Relaxed structures from a DFT study of the reaction O-H* + RuCp2 → O-Ru(C5H5)* + CpH (first ligand exchange) on α-cristobalite SiO2(101) with 4.9 single silanols per nm²

They can include metastable forms and reference structures, such as a clean host or a free molecule. Learned potentials proposed many of the starting structures, and made any amorphous part.

A slab (C10H26O64RuSi32), relaxed in r2SCAN+rVV10 with the first 40 atoms held:
133
Lattice="12.8567 0 0 -2.0524 12.6918 0 0 0 25" pbc="T T F"
H 7.08 2.814 6
H 3.353 5.987 6
H -0.375 9.16 6
H 8.755 12.333 6
H 1.73 0.184 6.474
H 10.859 3.357 6.474
H 7.132 6.53 6.474
H 3.405 9.703 6.474
O 5.86 1.102 7.332
O 2.133 4.275 7.332
O 11.262 7.448 7.332
O 7.535 10.621 7.332
Si 6.589 2.542 7.355
Si 2.862 5.715 7.355
Si -0.866 8.888 7.355
Si 8.264 12.061 7.355
Si 2.254 0.295 7.843
O 9.267 0.518 7.774
Si 11.383 3.467 7.843
O 5.539 3.691 7.774
Si 7.656 6.64 7.843
O 1.812 6.864 7.774
Si 3.929 9.813 7.843
O 10.941 10.037 7.774
O 0 2.816 7.898
O 9.129 5.989 7.898
O 5.402 9.162 7.898
O 1.675 12.335 7.898
Si 5.232 0.017 8.345
O 2.383 1.84 8.29
Si 1.505 3.19 8.345
O 11.512 5.013 8.29
Si 10.634 6.363 8.345
O 7.785 8.186 8.29
Si 6.907 9.536 8.345
O 4.058 11.358 8.29
O 7.806 2.577 8.414
O 4.078 5.75 8.414
O 0.351 8.923 8.414
O 9.481 12.096 8.414
Si 1.651 8.066 8.849
Si 10.783 11.241 8.848
Si 9.104 1.72 8.857
O 10.408 2.673 8.864
Si 5.373 4.892 8.851
O 6.681 5.842 8.865
O 2.954 9.02 8.864
O -0.773 12.196 8.862
O 5.26 0.657 9.823
O 1.532 3.832 9.821
O 10.659 6.967 9.843
O 6.938 10.148 9.84
O 5.128 4.33 10.344
O 1.451 7.497 10.346
O 10.608 10.672 10.348
O 8.905 1.161 10.361
O 0.064 2.17 11.224
O 5.486 8.448 11.227
O 1.757 11.66 11.215
Si 4.591 0.387 11.26
Si 0.86 3.581 11.26
O 9.185 5.332 11.297
Si 10.012 6.726 11.3
Si 6.27 9.866 11.279
O 3.565 1.582 11.606
O -0.154 4.788 11.594
O 9.019 7.957 11.631
O 5.25 11.07 11.624
Si 9.375 1.341 11.903
Si 5.64 4.481 11.871
Si 1.94 7.693 11.875
Si 11.08 10.904 11.878
O 7.108 3.838 12.007
O 10.857 0.739 12.114
O 3.405 7.059 12.095
O -0.314 10.275 12.148
O 9.469 2.895 12.337
O 5.782 6.037 12.308
O 2.068 9.257 12.268
O -1.656 12.466 12.258
O 5.754 0.389 12.383
Si 12.396 1.139 12.366
O 2.023 3.58 12.383
Si 8.62 4.266 12.388
O 11.165 6.712 12.434
Si 4.949 7.421 12.366
O 7.406 9.844 12.431
Si 1.241 10.639 12.371
O 8.343 0.509 12.834
Si 3.33 2.706 12.751
O 4.609 3.694 12.837
Si -0.338 5.882 12.78
O 0.891 6.93 12.831
Si 8.792 9.083 12.776
O 10.007 10.144 12.816
Si 5.015 12.211 12.751
O -0.285 1.832 13.828
O 5.125 8.135 13.822
O 1.473 11.349 13.821
O 8.765 4.872 13.884
H 8.604 5.809 14.032
H -1 8.645 14.059
H 0.619 1.899 14.164
O 2.976 1.985 14.166
O -0.423 5.162 14.224
O 8.596 8.358 14.22
H 2.374 11.295 14.172
O 4.644 11.503 14.173
H 3.31 1.092 14.302
H 12.081 4.266 14.256
H 5.94 7.964 14.304
H 5.026 10.636 14.347
H 9.354 8.382 14.826
H 2.533 8.6 14.801
C -1.218 8.759 15.108
H -0.832 10.935 15.462
H 1.772 6.196 15.747
H 11.089 6.676 15.743
C 2.283 8.374 15.825
C -1.129 9.975 15.856
C 11.218 7.716 16.003
C 1.894 7.096 16.33
Ru 0.274 8.511 16.652
C 2.29 9.298 16.914
H 2.54 10.347 16.858
C -1.484 9.687 17.209
C 11.059 8.297 17.302
C 1.664 7.23 17.734
H -1.513 10.398 18.02
C 1.907 8.591 18.095
H 10.754 7.773 18.195
H 1.356 6.442 18.403
H 1.819 9.011 19.085

A slab (C10H26O64RuSi32), relaxed in r2SCAN+rVV10 with the first 40 atoms held:
133
Lattice="12.8567 0 0 -2.0524 12.6918 0 0 0 25" pbc="T T F"
H 7.08 2.814 6
H 3.353 5.987 6
H -0.375 9.16 6
H 8.755 12.333 6
H 1.73 0.184 6.474
H 10.859 3.357 6.474
H 7.132 6.53 6.474
H 3.405 9.703 6.474
O 5.86 1.102 7.332
O 2.133 4.275 7.332
O 11.262 7.448 7.332
O 7.535 10.621 7.332
Si 6.589 2.542 7.355
Si 2.862 5.715 7.355
Si -0.866 8.888 7.355
Si 8.264 12.061 7.355
Si 2.254 0.295 7.843
O 9.267 0.518 7.774
Si 11.383 3.467 7.843
O 5.539 3.691 7.774
Si 7.656 6.64 7.843
O 1.812 6.864 7.774
Si 3.929 9.813 7.843
O 10.941 10.037 7.774
O 0 2.816 7.898
O 9.129 5.989 7.898
O 5.402 9.162 7.898
O 1.675 12.335 7.898
Si 5.232 0.017 8.345
O 2.383 1.84 8.29
Si 1.505 3.19 8.345
O 11.512 5.013 8.29
Si 10.634 6.363 8.345
O 7.785 8.186 8.29
Si 6.907 9.536 8.345
O 4.058 11.358 8.29
O 7.806 2.577 8.414
O 4.078 5.75 8.414
O 0.351 8.923 8.414
O 9.481 12.096 8.414
Si 9.106 1.721 8.854
O 10.407 2.676 8.864
Si 5.373 4.892 8.851
O 6.681 5.841 8.865
Si 1.653 8.066 8.851
O 2.953 9.023 8.862
Si 10.78 11.238 8.855
O -0.774 12.193 8.863
O 5.262 0.658 9.823
O 1.518 3.835 9.822
O 10.656 6.97 9.84
O 6.937 10.174 9.824
O 5.128 4.324 10.342
O 8.924 1.16 10.36
O 1.477 7.501 10.352
O 10.585 10.674 10.357
O 0.046 2.175 11.223
O 5.504 8.48 11.23
O 1.721 11.689 11.211
Si 4.572 0.405 11.253
Si 0.841 3.591 11.261
O 9.161 5.361 11.294
Si 10 6.748 11.296
Si 6.264 9.91 11.26
O 3.558 1.614 11.582
O -0.167 4.799 11.611
O 9.007 7.986 11.605
O 5.227 11.106 11.583
Si 9.365 1.361 11.906
Si 5.624 4.502 11.872
Si 1.942 7.723 11.889
Si 11.05 10.887 11.895
O 7.09 3.854 12.035
O 3.414 7.117 12.149
O -0.334 10.279 12.143
O 10.843 0.776 12.183
O 9.449 2.921 12.325
O 5.767 6.059 12.279
O 2.056 9.292 12.261
O -1.693 12.454 12.272
O 5.722 0.4 12.392
Si 12.398 1.149 12.379
O 2.004 3.59 12.385
Si 8.603 4.299 12.382
O 11.153 6.745 12.428
Si 4.969 7.459 12.381
O 7.418 9.947 12.394
Si 1.213 10.661 12.365
Si 3.318 2.722 12.74
Si 4.992 12.225 12.732
O 8.307 0.54 12.818
O 4.589 3.717 12.84
Si -0.356 5.914 12.783
O 0.88 6.957 12.824
Si 8.747 9.092 12.759
O 9.999 10.113 12.851
O -0.205 1.856 13.827
O 8.746 5.033 13.825
O 5.213 8.165 13.832
O 1.439 11.374 13.817
H 0.713 1.872 14.136
O 2.966 1.974 14.145
O 4.663 11.484 14.146
O -0.488 5.209 14.23
H 6.119 8.121 14.171
O 8.39 8.356 14.165
H 2.336 11.311 14.172
H 3.278 1.067 14.252
H -0.527 4.248 14.261
H 8.807 7.504 14.341
H 4.99 10.582 14.252
H 7.663 11.635 14.44
H 10.486 2.755 14.63
H 8.855 4.474 14.606
H 7.874 2.129 14.99
H 10.096 12.211 15.423
C 7.924 11.679 15.486
C 9.974 2.684 15.576
C 8.591 2.348 15.768
C 9.216 11.99 16.007
H 5.992 11.225 16.528
C 7.042 11.463 16.59
Ru 9.841 0.814 16.661
C 10.569 2.859 16.864
H 11.598 3.123 17.055
C 8.342 2.315 17.176
C 9.134 11.968 17.432
H 7.398 2.09 17.645
C 9.562 2.629 17.849
C 7.792 11.641 17.793
H 9.945 12.165 18.116
H 7.411 11.546 18.797
H 9.698 2.686 18.917

A slab (C10H26O64RuSi32), relaxed in r2SCAN+rVV10 with the first 40 atoms held:
133
Lattice="12.8567 0 0 -2.0524 12.6918 0 0 0 25" pbc="T T F"
H 7.08 2.814 6
H 3.353 5.987 6
H -0.375 9.16 6
H 8.755 12.333 6
H 1.73 0.184 6.474
H 10.859 3.357 6.474
H 7.132 6.53 6.474
H 3.405 9.703 6.474
O 5.86 1.102 7.332
O 2.133 4.275 7.332
O 11.262 7.448 7.332
O 7.535 10.621 7.332
Si 6.589 2.542 7.355
Si 2.862 5.715 7.355
Si -0.866 8.888 7.355
Si 8.264 12.061 7.355
Si 2.254 0.295 7.843
O 9.267 0.518 7.774
Si 11.383 3.467 7.843
O 5.539 3.691 7.774
Si 7.656 6.64 7.843
O 1.812 6.864 7.774
Si 3.929 9.813 7.843
O 10.941 10.037 7.774
O 0 2.816 7.898
O 9.129 5.989 7.898
O 5.402 9.162 7.898
O 1.675 12.335 7.898
Si 5.232 0.017 8.345
O 2.383 1.84 8.29
Si 1.505 3.19 8.345
O 11.512 5.013 8.29
Si 10.634 6.363 8.345
O 7.785 8.186 8.29
Si 6.907 9.536 8.345
O 4.058 11.358 8.29
O 7.806 2.577 8.414
O 4.078 5.75 8.414
O 0.351 8.923 8.414
O 9.481 12.096 8.414
Si 5.381 4.896 8.846
Si 9.105 1.719 8.855
O 10.407 2.674 8.864
O 6.681 5.851 8.862
Si 1.65 8.064 8.852
O 2.951 9.021 8.863
Si 10.778 11.237 8.853
O -0.775 12.192 8.864
O 5.218 0.642 9.838
O 1.522 3.815 9.832
O 10.655 7.005 9.823
O 6.951 10.186 9.816
O 5.207 4.335 10.348
O 1.461 7.47 10.342
O 10.571 10.659 10.347
O 8.907 1.156 10.358
O 0.048 2.156 11.244
O 9.207 5.328 11.23
O 5.435 8.547 11.195
Si 6.25 9.946 11.24
Si 4.569 0.435 11.303
Si 0.842 3.569 11.271
Si 9.982 6.753 11.261
O 1.708 11.723 11.318
O 5.243 11.166 11.547
O -0.172 4.785 11.596
O 8.953 7.952 11.594
O 3.599 1.674 11.663
Si 9.376 1.35 11.897
Si 5.67 4.589 11.876
Si 1.928 7.696 11.877
Si 11.044 10.853 11.885
O 10.847 0.741 12.14
O 3.406 7.096 12.135
O -0.348 10.226 12.114
O 7.127 3.955 12.162
O 5.814 6.158 12.233
O 2.043 9.265 12.223
O 9.485 2.914 12.292
Si 4.945 7.513 12.349
O -1.69 12.418 12.266
O 5.754 0.43 12.408
Si 12.398 1.109 12.38
O 1.979 3.578 12.418
Si 8.682 4.311 12.385
O 11.14 6.777 12.39
O 7.392 9.939 12.385
Si 1.188 10.626 12.401
Si -0.394 5.912 12.741
Si 8.715 9.076 12.739
Si 5.016 12.24 12.738
O 8.332 0.555 12.845
Si 3.356 2.815 12.796
O 4.585 3.864 12.819
O 0.88 6.905 12.825
O 9.983 10.074 12.829
O -0.244 1.789 13.844
O 8.923 5.026 13.832
O 5.175 8.226 13.801
O 1.338 11.204 13.906
H 6.477 2.317 14.041
H 6.081 8.186 14.139
O 4.706 11.45 14.126
H 9.824 4.965 14.18
O -0.753 5.198 14.162
O 8.355 8.35 14.153
H 4.937 10.512 14.165
H 2.233 11.343 14.233
H 0.61 1.646 14.269
O 3.101 2.189 14.265
H 8.727 7.473 14.304
H -0.318 4.364 14.367
H 3.868 2.024 14.831
H 10.015 2.285 14.845
C 6.247 2.443 15.087
H 6.595 4.63 15.408
H 5.719 0.365 15.754
C 6.306 3.673 15.814
C 9.745 2.104 15.873
H 7.228 12.607 15.885
C 5.829 1.412 15.993
C 9.365 0.844 16.428
Ru 7.719 2.248 16.661
H 9.956 4.123 16.822
C 9.718 3.075 16.919
C 5.934 3.405 17.166
C 5.64 2.011 17.28
C 9.107 1.036 17.821
H 5.882 4.129 17.964
C 9.324 2.416 18.124
H 5.327 1.499 18.176
H 8.801 0.274 18.52
H 9.214 2.878 19.093

A slab (C10H26O64RuSi32), relaxed in r2SCAN+rVV10 with the first 40 atoms held:
133
Lattice="12.8567 0 0 -2.0524 12.6918 0 0 0 25" pbc="T T F"
H 7.08 2.814 6
H 3.353 5.987 6
H -0.375 9.16 6
H 8.755 12.333 6
H 1.73 0.184 6.474
H 10.859 3.357 6.474
H 7.132 6.53 6.474
H 3.405 9.703 6.474
O 5.86 1.102 7.332
O 2.133 4.275 7.332
O 11.262 7.448 7.332
O 7.535 10.621 7.332
Si 6.589 2.542 7.355
Si 2.862 5.715 7.355
Si -0.866 8.888 7.355
Si 8.264 12.061 7.355
Si 2.254 0.294 7.843
O 9.266 0.518 7.774
Si 11.383 3.467 7.843
O 5.539 3.691 7.774
Si 7.656 6.64 7.843
O 1.812 6.864 7.774
Si 3.929 9.813 7.843
O 10.942 10.037 7.774
O 0 2.816 7.898
O 9.129 5.989 7.898
O 5.402 9.162 7.898
O 1.675 12.335 7.898
Si 5.232 0.017 8.345
O 2.383 1.84 8.29
Si 1.505 3.19 8.345
O 11.512 5.013 8.29
Si 10.634 6.363 8.345
O 7.785 8.186 8.29
Si 6.907 9.536 8.345
O 4.058 11.358 8.29
O 7.806 2.577 8.414
O 4.078 5.75 8.414
O 0.351 8.923 8.414
O 9.48 12.096 8.414
Si 10.777 11.242 8.839
Si 9.107 1.718 8.851
O 10.407 2.677 8.863
Si 5.377 4.891 8.855
O 6.68 5.846 8.864
Si 1.65 8.066 8.856
O 2.953 9.02 8.865
O -0.772 12.19 8.865
O 5.269 0.627 9.837
O 1.55 3.84 9.818
O 10.639 6.989 9.836
O 6.926 10.165 9.831
O 8.937 1.121 10.34
O 10.538 10.67 10.324
O 5.176 4.317 10.354
O 1.453 7.514 10.365
O 0.102 2.15 11.2
O 5.474 8.488 11.234
Si 4.633 0.386 11.297
Si 0.881 3.568 11.253
O 9.188 5.355 11.291
Si 9.991 6.759 11.296
Si 6.261 9.906 11.275
O 1.779 11.669 11.298
O 3.61 1.597 11.61
O -0.15 4.762 11.593
O 5.247 11.11 11.632
O 9.01 7.984 11.664
Si 11.07 10.879 11.83
Si 9.423 1.344 11.87
Si 5.665 4.505 11.889
Si 1.926 7.693 11.904
O -0.335 10.194 11.984
O 10.901 0.738 12.118
O 7.133 3.879 12.105
O 3.403 7.088 12.127
O 9.538 2.915 12.214
O -1.611 12.436 12.224
Si 12.448 1.115 12.344
O 5.778 6.069 12.277
O 5.792 0.406 12.421
O 2.033 3.575 12.389
Si 8.672 4.268 12.386
O 11.172 6.749 12.407
Si 4.953 7.45 12.37
O 2.017 9.245 12.35
O 7.409 9.899 12.412
Si 1.176 10.627 12.377
Si -0.372 5.871 12.75
O 8.379 0.57 12.821
Si 3.357 2.715 12.751
O 4.615 3.726 12.846
O 0.893 6.873 12.845
Si 8.775 9.129 12.79
O 10.021 10.157 12.818
Si 5.07 12.242 12.787
O -0.167 1.805 13.805
O 5.146 8.143 13.835
O 1.261 11.376 13.815
O 8.83 4.861 13.886
H -0.817 8.738 14.021
H 0.751 1.794 14.115
O 3 1.978 14.162
H -0.426 4.202 14.239
H 9.728 4.983 14.215
O -0.683 5.129 14.168
O 4.892 11.56 14.242
H 3.355 1.088 14.282
H 6.011 8.053 14.251
O 8.521 8.507 14.265
H 4.928 10.6 14.298
H 1.048 10.849 14.611
H 9.287 8.318 14.817
H 2.871 9.037 14.786
C -1.009 8.934 15.063
H -1.183 11.171 15.142
C -1.186 10.224 15.661
C 2.592 9.112 15.825
H -1.065 6.88 15.954
C -1.158 7.947 16.089
H 2.611 11.319 16.198
H 2.378 6.971 16.432
Ru 0.537 9.223 16.575
C 2.44 10.321 16.573
C 2.343 8.015 16.702
C -1.437 10.035 17.053
C 11.437 8.632 17.318
H -1.619 10.815 17.776
C 2.092 9.969 17.912
C 2.036 8.545 17.992
H 11.286 8.168 18.281
H 1.914 10.659 18.722
H 1.796 7.969 18.873

A slab (H16O64Si32), relaxed in r2SCAN+rVV10 with the first 40 atoms held:
112
Lattice="12.8567 0 0 -2.0524 12.6918 0 0 0 25" pbc="T T F"
H 7.08 2.814 6
H 3.353 5.987 6
H -0.375 9.16 6
H 8.755 12.333 6
H 1.73 0.184 6.474
H 10.859 3.357 6.474
H 7.132 6.53 6.474
H 3.405 9.703 6.474
O 5.86 1.102 7.332
O 2.133 4.275 7.332
O 11.262 7.448 7.332
O 7.535 10.621 7.332
Si 6.589 2.542 7.355
Si 2.862 5.715 7.355
Si -0.866 8.888 7.355
Si 8.264 12.061 7.355
Si 2.254 0.294 7.843
O 9.266 0.518 7.774
Si 11.383 3.467 7.843
O 5.539 3.691 7.774
Si 7.656 6.64 7.843
O 1.812 6.864 7.774
Si 3.929 9.813 7.843
O 10.942 10.037 7.774
O 0 2.816 7.898
O 9.129 5.989 7.898
O 5.402 9.162 7.898
O 1.675 12.335 7.898
Si 5.232 0.017 8.345
O 2.383 1.84 8.29
Si 1.505 3.19 8.345
O 11.512 5.013 8.29
Si 10.634 6.363 8.345
O 7.785 8.186 8.29
Si 6.907 9.536 8.345
O 4.058 11.358 8.29
O 7.806 2.577 8.414
O 4.078 5.75 8.414
O 0.351 8.923 8.414
O 9.48 12.096 8.414
Si 10.78 11.239 8.849
Si 9.107 1.72 8.851
O 10.408 2.675 8.864
Si 5.376 4.892 8.856
O 6.68 5.846 8.864
Si 1.647 8.065 8.852
O 2.954 9.016 8.865
O -0.774 12.193 8.863
O 5.27 0.64 9.833
O 1.541 3.84 9.818
O 10.637 7.003 9.826
O 6.934 10.155 9.834
O 8.929 1.138 10.349
O 1.417 7.509 10.35
O 10.585 10.668 10.345
O 5.175 4.325 10.357
O 0.098 2.157 11.211
O 1.789 11.629 11.232
Si 4.612 0.361 11.275
Si 0.877 3.576 11.258
O 9.205 5.354 11.277
Si 9.994 6.769 11.287
O 5.485 8.497 11.282
Si 6.291 9.902 11.287
O 3.585 1.556 11.624
O -0.146 4.77 11.608
O 8.989 7.98 11.645
O 5.268 11.115 11.616
Si 9.429 1.364 11.873
Si 5.663 4.499 11.893
Si 1.934 7.663 11.876
Si 11.089 10.877 11.869
O 3.405 7.025 12.019
O 10.897 0.746 12.12
O 7.138 3.884 12.091
O -0.302 10.233 12.074
O 9.533 2.927 12.245
O -1.62 12.443 12.242
O 5.767 6.055 12.317
O 2.075 9.22 12.312
O 5.766 0.357 12.413
Si 12.446 1.122 12.356
O 2.044 3.575 12.378
Si 8.672 4.29 12.383
O 11.18 6.774 12.384
Si 4.927 7.43 12.375
O 7.442 9.924 12.417
Si 1.236 10.6 12.362
Si 5.079 12.252 12.748
O 8.381 0.578 12.832
Si 3.351 2.699 12.75
O 4.63 3.682 12.836
Si -0.377 5.892 12.757
O 0.907 6.875 12.843
Si 8.795 9.108 12.8
O 10.041 10.134 12.838
O -0.191 1.814 13.817
O 1.403 11.316 13.822
O 8.801 4.917 13.871
O 5.12 8.032 13.871
H 4.925 8.962 14.025
H 0.715 1.784 14.158
O 2.983 1.984 14.169
H 9.689 5.091 14.206
O -0.72 5.171 14.172
O 4.865 11.5 14.187
H 3.312 1.088 14.302
H -0.42 4.264 14.295
O 8.684 8.47 14.278
H 2.233 11.158 14.282
H 8.006 7.807 14.431
H 5.496 11.696 14.883

A slab (C5H20O64RuSi32), relaxed in r2SCAN+rVV10 with the first 40 atoms held:
122
Lattice="12.8567 0 0 -2.0524 12.6918 0 0 0 25" pbc="T T F"
H 7.08 2.814 6
H 3.353 5.987 6
H -0.375 9.16 6
H 8.755 12.333 6
H 1.73 0.184 6.474
H 10.859 3.357 6.474
H 7.132 6.53 6.474
H 3.405 9.703 6.474
O 5.86 1.102 7.332
O 2.133 4.275 7.332
O 11.262 7.448 7.332
O 7.535 10.621 7.332
Si 6.589 2.542 7.355
Si 2.862 5.715 7.355
Si -0.866 8.888 7.355
Si 8.264 12.061 7.355
Si 2.254 0.295 7.843
O 9.267 0.518 7.774
Si 11.383 3.467 7.843
O 5.539 3.691 7.774
Si 7.656 6.64 7.843
O 1.812 6.864 7.774
Si 3.929 9.813 7.843
O 10.941 10.037 7.774
O 0 2.816 7.898
O 9.129 5.989 7.898
O 5.402 9.162 7.898
O 1.675 12.335 7.898
Si 5.232 0.017 8.345
O 2.383 1.84 8.29
Si 1.505 3.19 8.345
O 11.512 5.013 8.29
Si 10.634 6.363 8.345
O 7.785 8.186 8.29
Si 6.907 9.536 8.345
O 4.058 11.358 8.29
O 7.806 2.577 8.414
O 4.078 5.75 8.414
O 0.351 8.923 8.414
O 9.481 12.096 8.414
Si 9.105 1.718 8.856
O 10.406 2.675 8.865
Si 5.378 4.894 8.856
O 6.682 5.847 8.864
Si 1.649 8.066 8.855
O 2.955 9.017 8.862
Si 10.782 11.236 8.856
O -0.778 12.198 8.861
O 5.237 0.671 9.818
O 1.513 3.833 9.823
O 10.644 6.998 9.827
O 6.945 10.181 9.818
O 8.916 1.149 10.362
O 5.188 4.35 10.369
O 1.447 7.5 10.354
O 10.602 10.657 10.353
O 0.023 2.197 11.245
O 5.457 8.519 11.209
Si 6.249 9.933 11.242
O 1.704 11.714 11.228
Si 4.539 0.43 11.25
Si 0.821 3.608 11.256
O 9.173 5.349 11.251
Si 9.959 6.769 11.263
O 5.218 11.143 11.539
O 3.548 1.662 11.583
O -0.187 4.829 11.575
O 8.941 7.982 11.584
Si 9.361 1.358 11.908
Si 5.626 4.565 11.915
Si 1.899 7.744 11.893
Si 11.073 10.879 11.892
O 3.371 7.124 12.145
O 10.834 0.775 12.192
O 7.096 3.967 12.193
O -0.319 10.287 12.172
O -1.703 12.455 12.24
O 9.444 2.922 12.292
O 5.734 6.13 12.313
O 2.031 9.3 12.264
O 5.729 0.47 12.36
Si 12.392 1.143 12.386
O 1.975 3.632 12.39
Si 8.651 4.323 12.401
O 11.11 6.795 12.4
Si 4.91 7.516 12.369
O 7.39 9.964 12.388
Si 1.234 10.709 12.445
Si 3.298 2.769 12.739
Si -0.414 5.94 12.735
Si 8.723 9.106 12.734
Si 4.972 12.261 12.676
O 8.305 0.538 12.838
O 4.565 3.772 12.846
O 0.847 6.944 12.834
O 9.991 10.102 12.823
O -0.195 1.818 13.847
O 5.13 8.281 13.803
O 1.55 11.404 13.827
O 8.909 5.016 13.856
H 0.731 1.8 14.132
O 2.928 2.043 14.149
O -0.76 5.195 14.145
H 6.036 8.249 14.145
O 8.37 8.377 14.149
H 4.746 10.486 14.053
O 4.59 11.444 14.064
H 9.828 4.995 14.163
H -0.377 4.323 14.292
H 8.719 7.49 14.287
H 3.371 1.203 14.363
Ru 2.759 12.007 15.317
H 4.835 2.032 16.179
C 4.787 1.017 16.546
H 2.568 0.59 16.569
C 3.579 0.248 16.735
C 5.907 0.214 16.923
H 6.944 0.505 16.865
C 1.921 11.643 17.184
C 3.36 11.624 17.296
H 1.261 10.811 17.38
H 3.958 10.771 17.581

A slab (C5H20O64RuSi32), relaxed in r2SCAN+rVV10 with the first 40 atoms held:
122
Lattice="12.8567 0 0 -2.0524 12.6918 0 0 0 25" pbc="T T F"
H 7.08 2.814 6
H 3.353 5.987 6
H -0.375 9.16 6
H 8.755 12.333 6
H 1.73 0.184 6.474
H 10.859 3.357 6.474
H 7.132 6.53 6.474
H 3.405 9.703 6.474
O 5.86 1.102 7.332
O 2.133 4.275 7.332
O 11.262 7.448 7.332
O 7.535 10.621 7.332
Si 6.589 2.542 7.355
Si 2.862 5.715 7.355
Si -0.866 8.888 7.355
Si 8.264 12.061 7.355
Si 2.254 0.295 7.843
O 9.267 0.518 7.774
Si 11.383 3.467 7.843
O 5.539 3.691 7.774
Si 7.656 6.64 7.843
O 1.812 6.864 7.774
Si 3.929 9.813 7.843
O 10.941 10.037 7.774
O 0 2.816 7.898
O 9.129 5.989 7.898
O 5.402 9.162 7.898
O 1.675 12.335 7.898
Si 5.232 0.017 8.345
O 2.383 1.84 8.29
Si 1.505 3.19 8.345
O 11.512 5.013 8.29
Si 10.634 6.363 8.345
O 7.785 8.186 8.29
Si 6.907 9.536 8.345
O 4.058 11.358 8.29
O 7.806 2.577 8.414
O 4.078 5.75 8.414
O 0.351 8.923 8.414
O 9.481 12.096 8.414
Si 9.105 1.72 8.852
O 10.406 2.676 8.864
Si 5.377 4.889 8.853
O 6.678 5.847 8.864
Si 1.652 8.067 8.858
O 2.956 9.019 8.861
Si 10.781 11.238 8.853
O -0.778 12.197 8.862
O 5.274 0.689 9.802
O 1.519 3.823 9.831
O 10.647 7.002 9.826
O 6.901 10.173 9.831
O 5.181 4.297 10.344
O 10.585 10.663 10.35
O 8.919 1.149 10.356
O 1.477 7.514 10.368
O 1.695 11.714 11.12
Si 4.531 0.431 11.204
O 9.144 5.379 11.245
O -0.004 2.225 11.259
Si 0.837 3.611 11.274
Si 9.955 6.782 11.26
O 5.446 8.538 11.289
Si 6.232 9.952 11.278
O 3.52 1.655 11.496
O -0.135 4.861 11.595
O 8.954 8.01 11.579
O 5.217 11.167 11.617
Si 9.369 1.385 11.894
Si 5.617 4.512 11.889
Si 1.908 7.785 11.911
Si 11.065 10.898 11.882
O -0.323 10.308 12.146
O 10.828 0.775 12.194
O 7.097 3.933 12.166
O 5.712 6.083 12.237
O 3.365 7.16 12.23
O -1.702 12.474 12.226
O 5.692 0.481 12.339
O 9.478 2.954 12.253
O 2.028 9.349 12.26
Si 12.382 1.155 12.39
O 1.982 3.585 12.42
Si 8.641 4.329 12.382
O 11.104 6.793 12.401
Si 4.93 7.481 12.414
O 7.403 9.992 12.399
Si 1.224 10.763 12.376
Si 3.307 2.697 12.719
Si -0.401 5.97 12.745
Si 8.731 9.127 12.732
Si 4.955 12.335 12.701
O 8.294 0.607 12.834
O 4.567 3.713 12.828
O 10.001 10.121 12.833
O 0.832 7.01 12.85
O 1.573 11.568 13.703
O 8.884 5.008 13.846
O -0.211 1.805 13.863
O 5.232 8.096 13.892
H 3.27 0.915 14.067
O 3.014 1.856 14.079
H 6.165 8.113 14.148
O 8.38 8.39 14.147
H 0.705 1.751 14.171
H 9.794 4.969 14.17
O -0.733 5.236 14.163
O 4.597 11.65 14.169
H -0.326 4.379 14.327
H 8.759 7.517 14.296
H 5.289 11.113 14.569
H 2.965 7.951 15.21
Ru 2.744 10.758 15.189
H 0.528 9.059 15.644
C 2.754 8.79 15.855
C 1.461 9.382 16.083
C 3.73 9.517 16.616
H 4.788 9.302 16.653
C 1.652 10.51 16.941
C 3.058 10.591 17.265
H 0.886 11.195 17.273
H 3.519 11.352 17.877
